Relaxed structures from a DFT study of OH adsorbed on Mo(110) precovered with 8.0 O per nm²

They can include metastable forms and reference structures, such as a clean host or a free molecule. Learned potentials proposed many of the starting structures, and made any amorphous part.

A slab (HMo64O10), relaxed in rev-vdW-DF2 with the first 32 atoms held:
75
Lattice="10.9074 0 0 -3.6358 10.2836 0 0 0 22.5" pbc="T T F"
Mo 0 0 6
Mo 2.727 0 6
Mo 5.454 0 6
Mo 8.181 0 6
Mo -0.909 2.571 6
Mo 1.818 2.571 6
Mo 4.545 2.571 6
Mo 7.272 2.571 6
Mo -1.818 5.142 6
Mo 0.909 5.142 6
Mo 3.636 5.142 6
Mo 6.363 5.142 6
Mo -2.727 7.713 6
Mo 0 7.713 6
Mo 2.727 7.713 6
Mo 5.454 7.713 6
Mo 0.909 1.285 8.226
Mo 3.636 1.285 8.226
Mo 6.363 1.285 8.226
Mo 9.089 1.285 8.226
Mo 0 3.856 8.226
Mo 2.727 3.856 8.226
Mo 5.454 3.856 8.226
Mo 8.181 3.856 8.226
Mo -0.909 6.427 8.226
Mo 1.818 6.427 8.226
Mo 4.545 6.427 8.226
Mo 7.272 6.427 8.226
Mo -1.818 8.998 8.226
Mo 0.909 8.998 8.226
Mo 3.636 8.998 8.226
Mo 6.363 8.998 8.226
Mo 0.906 5.136 10.414
Mo 6.36 5.142 10.427
Mo 9.089 5.134 10.415
Mo 3.64 5.15 10.414
Mo -0.902 10.277 10.448
Mo 4.544 10.282 10.436
Mo 0.004 -0.001 10.494
Mo -0.9 2.581 10.506
Mo 1.813 2.603 10.457
Mo 4.544 2.572 10.504
Mo 7.28 2.571 10.486
Mo 0.002 7.686 10.473
Mo 2.716 7.702 10.506
Mo 5.443 7.711 10.491
Mo 8.174 7.71 10.513
Mo 1.807 10.275 10.495
Mo 2.628 3.878 12.64
Mo 1.008 1.206 12.68
Mo 6.457 1.183 12.691
Mo 3.595 1.295 12.68
Mo 9.021 1.267 12.694
Mo -0.106 3.878 12.692
Mo 5.345 3.896 12.679
Mo 8.072 3.906 12.677
Mo -0.81 6.374 12.663
Mo 1.913 6.404 12.67
Mo 4.661 6.384 12.689
Mo 7.383 6.401 12.686
Mo -1.802 9.039 12.688
Mo 3.688 9.015 12.686
Mo 6.255 9.097 12.719
Mo 0.816 9.035 12.79
O 9.433 2.846 13.842
O 3.958 2.938 13.833
O 6.704 2.93 13.822
O -2.136 7.372 13.826
O 3.287 7.431 13.831
O 6.016 7.369 13.841
O 4.973 0.345 13.877
O 0.557 7.361 13.86
O -3.185 9.946 13.903
O 1.198 2.947 14.075
H 1.132 2.998 15.048

A slab (HMo64O10), relaxed in rev-vdW-DF2 with the first 32 atoms held:
75
Lattice="10.9074 0 0 -3.6358 10.2836 0 0 0 22.5" pbc="T T F"
Mo 0 0 6
Mo 2.727 0 6
Mo 5.454 0 6
Mo 8.181 0 6
Mo -0.909 2.571 6
Mo 1.818 2.571 6
Mo 4.545 2.571 6
Mo 7.272 2.571 6
Mo -1.818 5.142 6
Mo 0.909 5.142 6
Mo 3.636 5.142 6
Mo 6.363 5.142 6
Mo -2.727 7.713 6
Mo 0 7.713 6
Mo 2.727 7.713 6
Mo 5.454 7.713 6
Mo 0.909 1.285 8.226
Mo 3.636 1.285 8.226
Mo 6.363 1.285 8.226
Mo 9.089 1.285 8.226
Mo 0 3.856 8.226
Mo 2.727 3.856 8.226
Mo 5.454 3.856 8.226
Mo 8.181 3.856 8.226
Mo -0.909 6.427 8.226
Mo 1.818 6.427 8.226
Mo 4.545 6.427 8.226
Mo 7.272 6.427 8.226
Mo -1.818 8.998 8.226
Mo 0.909 8.998 8.226
Mo 3.636 8.998 8.226
Mo 6.363 8.998 8.226
Mo -0.91 2.574 10.442
Mo 4.512 2.599 10.44
Mo 9.082 5.157 10.437
Mo -0.002 7.699 10.438
Mo 2.725 7.717 10.437
Mo 8.159 7.733 10.412
Mo 2.704 0.003 10.484
Mo 5.43 0.011 10.499
Mo 8.175 0.003 10.497
Mo 1.77 2.565 10.478
Mo 7.258 2.587 10.497
Mo 0.918 5.129 10.504
Mo 3.619 5.147 10.482
Mo 6.352 5.16 10.515
Mo 5.449 7.71 10.461
Mo 7.27 10.268 10.457
Mo -1.014 6.492 12.575
Mo 9.081 1.266 12.67
Mo 3.614 1.36 12.65
Mo 6.209 1.426 12.726
Mo 8.182 3.779 12.675
Mo -0.099 3.908 12.694
Mo 5.326 3.876 12.68
Mo 7.306 6.382 12.678
Mo 1.741 6.535 12.683
Mo 4.443 6.589 12.698
Mo 6.394 8.943 12.718
Mo -1.768 9 12.676
Mo 0.989 9.004 12.683
Mo 3.638 9.035 12.677
Mo 0.706 1.319 12.762
Mo 2.723 3.803 12.774
O 0.357 5.594 13.811
O 5.043 9.935 13.85
O -0.392 10.067 13.794
O 7.735 2.187 13.874
O 1.303 2.917 13.884
O 3.99 4.893 13.874
O 5.988 7.299 13.891
O -3.091 9.922 13.887
O 2.309 9.994 13.866
O 6.838 4.72 14.005
H 6.786 4.74 14.979

A slab (HMo64O10), relaxed in rev-vdW-DF2 with the first 32 atoms held:
75
Lattice="10.9074 0 0 -3.6358 10.2836 0 0 0 22.5" pbc="T T F"
Mo 0 0 6
Mo 2.727 0 6
Mo 5.454 0 6
Mo 8.181 0 6
Mo -0.909 2.571 6
Mo 1.818 2.571 6
Mo 4.545 2.571 6
Mo 7.272 2.571 6
Mo -1.818 5.142 6
Mo 0.909 5.142 6
Mo 3.636 5.142 6
Mo 6.363 5.142 6
Mo -2.727 7.713 6
Mo 0 7.713 6
Mo 2.727 7.713 6
Mo 5.454 7.713 6
Mo 0.909 1.285 8.226
Mo 3.636 1.285 8.226
Mo 6.363 1.285 8.226
Mo 9.089 1.285 8.226
Mo 0 3.856 8.226
Mo 2.727 3.856 8.226
Mo 5.454 3.856 8.226
Mo 8.181 3.856 8.226
Mo -0.909 6.427 8.226
Mo 1.818 6.427 8.226
Mo 4.545 6.427 8.226
Mo 7.272 6.427 8.226
Mo -1.818 8.998 8.226
Mo 0.909 8.998 8.226
Mo 3.636 8.998 8.226
Mo 6.363 8.998 8.226
Mo 10.89 0.018 10.44
Mo 1.807 2.564 10.429
Mo 4.543 2.568 10.423
Mo 7.299 2.57 10.444
Mo 9.966 2.586 10.425
Mo 2.699 7.728 10.43
Mo 5.457 0.011 10.489
Mo 8.176 0.013 10.493
Mo -1.803 5.14 10.463
Mo 0.893 5.139 10.495
Mo 3.622 5.14 10.489
Mo 6.369 5.131 10.509
Mo -2.718 7.711 10.456
Mo -0.015 7.714 10.487
Mo 5.443 7.727 10.494
Mo -0.899 10.276 10.51
Mo 6.221 1.338 12.624
Mo 0.796 1.351 12.57
Mo 9.123 1.262 12.742
Mo 3.552 1.35 12.692
Mo 2.832 3.845 12.672
Mo 5.541 3.839 12.69
Mo 8.223 3.792 12.731
Mo 0.083 3.88 12.664
Mo 7.289 6.422 12.675
Mo 1.82 6.478 12.674
Mo 4.38 6.526 12.695
Mo 0.954 8.932 12.711
Mo 3.575 8.958 12.692
Mo 6.361 8.955 12.679
Mo -1.933 9.077 12.7
Mo -1.074 6.485 12.81
O 4.956 0.36 13.845
O 2.107 0.46 13.82
O 4.187 4.817 13.843
O 1.466 4.884 13.817
O 5.919 7.342 13.837
O 4.876 9.902 13.849
O -1.243 4.831 13.873
O 6.89 4.809 13.861
O -0.526 8.091 13.865
O 8.487 2.392 14.342
H 7.814 2.179 15.017

A slab (HMo64O10), relaxed in rev-vdW-DF2 with the first 32 atoms held:
75
Lattice="10.9074 0 0 -3.6358 10.2836 0 0 0 22.5" pbc="T T F"
Mo 0 0 6
Mo 2.727 0 6
Mo 5.454 0 6
Mo 8.181 0 6
Mo -0.909 2.571 6
Mo 1.818 2.571 6
Mo 4.545 2.571 6
Mo 7.272 2.571 6
Mo -1.818 5.142 6
Mo 0.909 5.142 6
Mo 3.636 5.142 6
Mo 6.363 5.142 6
Mo -2.727 7.713 6
Mo 0 7.713 6
Mo 2.727 7.713 6
Mo 5.454 7.713 6
Mo 0.909 1.285 8.226
Mo 3.636 1.285 8.226
Mo 6.363 1.285 8.226
Mo 9.089 1.285 8.226
Mo 0 3.856 8.226
Mo 2.727 3.856 8.226
Mo 5.454 3.856 8.226
Mo 8.181 3.856 8.226
Mo -0.909 6.427 8.226
Mo 1.818 6.427 8.226
Mo 4.545 6.427 8.226
Mo 7.272 6.427 8.226
Mo -1.818 8.998 8.226
Mo 0.909 8.998 8.226
Mo 3.636 8.998 8.226
Mo 6.363 8.998 8.226
Mo 9.98 2.575 10.428
Mo -1.819 5.158 10.439
Mo -0.012 7.708 10.438
Mo 2.726 7.725 10.429
Mo 8.161 7.732 10.423
Mo 2.706 0.009 10.51
Mo 5.434 0.011 10.493
Mo 8.178 0.003 10.504
Mo 10.901 0.001 10.466
Mo 1.781 2.582 10.473
Mo 4.497 2.597 10.462
Mo 7.249 2.587 10.497
Mo 0.915 5.138 10.484
Mo 3.616 5.174 10.466
Mo 6.349 5.159 10.523
Mo 5.452 7.718 10.464
Mo -1.013 6.503 12.59
Mo 9.041 1.274 12.683
Mo 0.709 1.377 12.696
Mo 3.557 1.361 12.695
Mo 6.193 1.404 12.735
Mo 8.18 3.769 12.685
Mo -0.164 3.899 12.67
Mo 5.302 3.877 12.667
Mo 7.313 6.4 12.685
Mo 1.732 6.534 12.652
Mo 4.407 6.574 12.698
Mo -1.751 8.989 12.701
Mo 0.977 9.043 12.669
Mo 3.633 9.039 12.677
Mo 6.417 8.962 12.744
Mo 2.701 3.867 12.78
O 0.467 5.448 13.797
O -0.377 9.998 13.834
O 7.706 2.204 13.893
O 2.183 2.284 13.885
O 4.043 4.871 13.899
O 5.973 7.312 13.872
O 5.036 9.943 13.859
O -3.094 9.951 13.86
O 2.311 9.99 13.882
O 6.825 4.721 13.985
H 6.743 4.72 14.958

A slab (Mo64O9), relaxed in rev-vdW-DF2 with the first 32 atoms held:
73
Lattice="10.9074 0 0 -3.6358 10.2836 0 0 0 22.5" pbc="T T F"
Mo 0 0 6
Mo 2.727 0 6
Mo 5.454 0 6
Mo 8.181 0 6
Mo -0.909 2.571 6
Mo 1.818 2.571 6
Mo 4.545 2.571 6
Mo 7.272 2.571 6
Mo -1.818 5.142 6
Mo 0.909 5.142 6
Mo 3.636 5.142 6
Mo 6.363 5.142 6
Mo -2.727 7.713 6
Mo 0 7.713 6
Mo 2.727 7.713 6
Mo 5.454 7.713 6
Mo 0.909 1.285 8.226
Mo 3.636 1.285 8.226
Mo 6.363 1.285 8.226
Mo 9.089 1.285 8.226
Mo 0 3.856 8.226
Mo 2.727 3.856 8.226
Mo 5.454 3.856 8.226
Mo 8.181 3.856 8.226
Mo -0.909 6.427 8.226
Mo 1.818 6.427 8.226
Mo 4.545 6.427 8.226
Mo 7.272 6.427 8.226
Mo -1.818 8.998 8.226
Mo 0.909 8.998 8.226
Mo 3.636 8.998 8.226
Mo 6.363 8.998 8.226
Mo 8.166 0.004 10.426
Mo 1.807 2.596 10.443
Mo -1.812 5.137 10.428
Mo 3.631 5.135 10.434
Mo 6.368 5.134 10.442
Mo 0.902 5.152 10.395
Mo 2.727 0.004 10.466
Mo 10.898 0.017 10.501
Mo -0.91 2.592 10.473
Mo 4.555 2.56 10.513
Mo 7.279 2.576 10.493
Mo 0.002 7.693 10.479
Mo 2.715 7.705 10.496
Mo 5.443 7.707 10.491
Mo 8.174 7.71 10.518
Mo 1.799 10.27 10.491
Mo -0.03 3.872 12.642
Mo 2.622 3.915 12.577
Mo 0.926 1.221 12.682
Mo 6.417 1.184 12.695
Mo 8.991 1.251 12.67
Mo 3.516 1.371 12.714
Mo 5.385 3.909 12.69
Mo 8.107 3.9 12.701
Mo -0.805 6.385 12.664
Mo 1.914 6.417 12.673
Mo 4.673 6.409 12.681
Mo 7.395 6.391 12.699
Mo -1.806 9.018 12.69
Mo 3.657 9.017 12.67
Mo 6.23 9.091 12.707
Mo 0.777 9.063 12.823
O 9.655 2.745 13.803
O 6.739 2.916 13.833
O 3.933 3.023 13.829
O -2.124 7.371 13.839
O 3.289 7.438 13.826
O 4.908 0.396 13.875
O 0.561 7.374 13.86
O 6.037 7.37 13.851
O -3.177 9.954 13.87
